Relaxed structures: P63/mmc YSF(10-10) on F-43m SiGe(110)

1 cell of YSF(10-10) on 3 of SiGe(110), with [1-210] along [1-10]; the film is strained by −0.7% and −2.9% in the plane and +1.8% along its normal. The learned potential PET-MAD placed the film on the substrate, for up to three pairs of terminations. DFT then relaxed up to 6 Å on each side of the interface, with the rest of the substrate held and the rest of the film rigid, and the same atoms of each slab alone.

The interface (24 F, 36 Ge, 6 H, 24 S, 36 Si and 24 Y atoms), relaxed in r2SCAN+rVV10:
150
Lattice="3.9106 0 0 0 16.5915 0 0 0 60.48" pbc="T T F"
H 0.014 0.519 7.419
H 1.962 3.64 7.389
H 0.014 6.05 7.419
H 1.962 9.171 7.389
H 0.014 11.581 7.419
H 1.962 14.701 7.389
Si 0.007 1.399 8.627
Ge 1.963 2.748 8.642
Si 0.007 6.929 8.627
Ge 1.963 8.278 8.642
Si 0.007 12.46 8.627
Ge 1.963 13.809 8.642
Ge 0.007 0.002 10.562
Si 1.961 4.153 10.561
Ge 0.007 5.533 10.562
Si 1.961 9.684 10.561
Ge 0.007 11.063 10.562
Si 1.961 15.214 10.561
Si 0.003 1.384 12.514
Ge 1.959 2.767 12.516
Si 0.003 6.914 12.514
Ge 1.959 8.297 12.516
Si 0.003 12.445 12.514
Ge 1.959 13.828 12.516
Ge 0 0 14.47
Si 1.955 4.148 14.47
Ge 0 5.53 14.47
Si 1.955 9.678 14.47
Ge 0 11.061 14.47
Si 1.955 15.209 14.47
Si 0 1.383 16.425
Ge 1.955 2.765 16.425
Si 0 6.913 16.425
Ge 1.955 8.296 16.425
Si 0 12.444 16.425
Ge 1.955 13.826 16.425
Ge 0 0 18.381
Si 1.955 4.148 18.381
Ge 0 5.53 18.381
Si 1.955 9.678 18.381
Ge 0 11.061 18.381
Si 1.955 15.209 18.381
Si 0 1.383 20.336
Ge 1.955 2.765 20.336
Si 0 6.913 20.336
Ge 1.955 8.296 20.336
Si 0 12.444 20.336
Ge 1.955 13.826 20.336
Ge 0 0 22.291
Si 1.955 4.148 22.291
Ge 0 5.53 22.291
Si 1.955 9.678 22.291
Ge 0 11.061 22.291
Si 1.955 15.209 22.291
Si 0 1.383 24.247
Ge 1.955 2.765 24.247
Si 0 6.913 24.247
Ge 1.955 8.296 24.247
Si 0 12.444 24.247
Ge 1.955 13.826 24.247
Ge 3.91 0.042 26.241
Si 1.954 4.153 26.187
Ge 3.91 5.529 26.231
Si 1.955 9.678 26.172
Ge 3.91 11.073 26.207
Si 1.954 15.241 26.208
Ge 1.954 8.216 28.065
Si 3.909 12.496 28.132
Si 3.909 1.406 28.243
Ge 1.954 2.784 28.17
Ge 1.954 13.87 28.168
Si 3.91 6.82 28.266
Si 1.953 4.527 29.777
Si 1.953 9.783 29.815
Si 1.954 15.382 30.042
Ge 3.909 11.2 30.102
Ge 3.909 0.22 30.31
Ge 3.908 5.696 30.556
S 1.953 8.494 31.567
S 1.952 14.222 31.96
Y 1.952 11.383 32.475
F 3.908 10.062 33.03
Y 3.907 15.803 33.118
Y 3.908 7.797 33.253
F 3.907 3.564 33.402
F 3.907 12.376 33.46
S 1.952 0.677 34.313
S 1.952 6.209 34.336
Y 1.951 3.425 34.536
F 1.952 11.181 34.624
S 3.907 14.487 35.545
F 3.907 2.937 35.742
Y 3.907 11.752 35.706
S 3.908 8.995 35.776
F 1.951 3.852 36.767
Y 1.953 7.488 36.793
F 1.951 12.127 36.789
Y 1.952 15.866 36.753
S 3.907 0.682 38.012
Y 3.906 3.398 37.989
S 3.909 6.114 38.011
F 3.906 11.696 37.992
S 1.951 8.978 39.139
S 1.954 14.41 39.14
F 1.951 3.396 39.162
Y 1.95 11.694 39.164
F 3.906 11.692 40.338
F 3.907 3.4 40.367
Y 3.908 7.546 40.35
Y 3.907 15.841 40.351
Y 1.951 3.398 41.541
F 1.951 11.696 41.543
S 1.951 0.682 41.563
S 1.953 6.114 41.562
F 3.907 3.396 42.713
S 3.906 8.978 42.69
Y 3.906 11.694 42.716
S 3.909 14.41 42.691
F 1.952 3.4 43.918
Y 1.953 7.546 43.902
F 1.951 11.692 43.889
Y 1.952 15.841 43.903
S 3.907 0.682 45.114
Y 3.906 3.398 45.092
S 3.909 6.114 45.113
F 3.906 11.696 45.094
S 1.951 8.978 46.242
S 1.954 14.41 46.242
F 1.951 3.396 46.264
Y 1.95 11.694 46.267
F 3.905 3.379 47.549
Y 3.909 7.637 47.478
F 3.908 11.316 47.498
Y 3.909 15.779 47.47
S 1.954 0.76 48.376
F 1.954 12.283 48.504
Y 1.949 3.419 48.638
S 1.954 6.136 48.587
Y 3.907 11.875 49.725
F 3.907 3.784 49.933
S 3.91 9.064 49.883
S 0 14.657 49.981
F 1.953 2.479 50.788
Y 1.956 7.387 50.936
F 1.953 11.736 50.884
Y 1.952 16.501 50.926
Y 3.905 3.323 52.121
S 0.002 6.143 52.174
S 3.908 0.656 52.507
F 1.951 3.539 53.103

The strained slab of P63/mmc YSF(10-10) alone (24 F, 24 S and 24 Y atoms), relaxed in r2SCAN+rVV10:
72
Lattice="3.9106 0 0 0 16.5915 0 0 0 35.84" pbc="T T F"
F 3.901 11.639 6.964
S 1.946 14.53 7.545
S 1.947 9.062 7.902
Y 1.945 11.858 7.948
Y 3.902 7.787 9.104
Y 3.901 15.286 9.119
F 3.902 3.457 9.197
F 3.901 12.674 9.264
S 1.946 0.527 10.08
F 1.946 11.409 10.136
S 1.947 6.122 10.175
Y 1.946 3.304 10.338
S 3.902 9.047 11.449
Y 3.9 11.757 11.426
F 3.902 2.907 11.558
S 3.901 14.419 11.664
F 1.945 11.796 12.511
F 1.946 3.862 12.559
Y 1.947 7.544 12.563
Y 1.946 15.995 12.573
S 3.901 0.774 13.805
Y 3.9 3.49 13.783
S 3.902 6.206 13.804
F 3.9 11.788 13.785
S 1.945 9.07 14.932
S 1.948 14.502 14.933
F 1.945 3.488 14.955
Y 1.944 11.786 14.958
Y 3.902 7.638 16.144
F 3.9 11.784 16.131
Y 3.901 15.934 16.145
F 3.901 3.492 16.16
Y 1.945 3.49 17.334
F 1.945 11.788 17.336
S 1.945 0.774 17.356
S 1.947 6.206 17.355
F 3.901 3.488 18.506
S 3.9 9.07 18.484
Y 3.9 11.786 18.509
S 3.903 14.502 18.484
F 1.945 3.492 19.712
Y 1.946 7.638 19.695
F 1.945 11.784 19.682
Y 1.945 15.934 19.696
S 3.901 0.774 20.907
Y 3.9 3.49 20.885
S 3.902 6.206 20.907
F 3.9 11.788 20.887
S 1.945 9.07 22.035
S 1.948 14.502 22.035
F 1.945 3.488 22.058
Y 1.944 11.786 22.06
F 3.899 3.471 23.343
Y 3.903 7.729 23.272
F 3.901 11.408 23.291
Y 3.903 15.871 23.263
S 1.947 0.852 24.169
F 1.948 12.376 24.297
Y 1.943 3.511 24.432
S 1.948 6.228 24.38
Y 3.901 11.967 25.518
F 3.901 3.876 25.726
S 3.903 9.156 25.676
S 3.904 14.749 25.774
F 1.947 2.571 26.582
Y 1.946 0.001 26.719
Y 1.95 7.479 26.729
F 1.947 11.828 26.677
Y 3.899 3.415 27.914
S 3.907 6.235 27.967
S 3.902 0.749 28.3
F 1.945 3.631 28.896
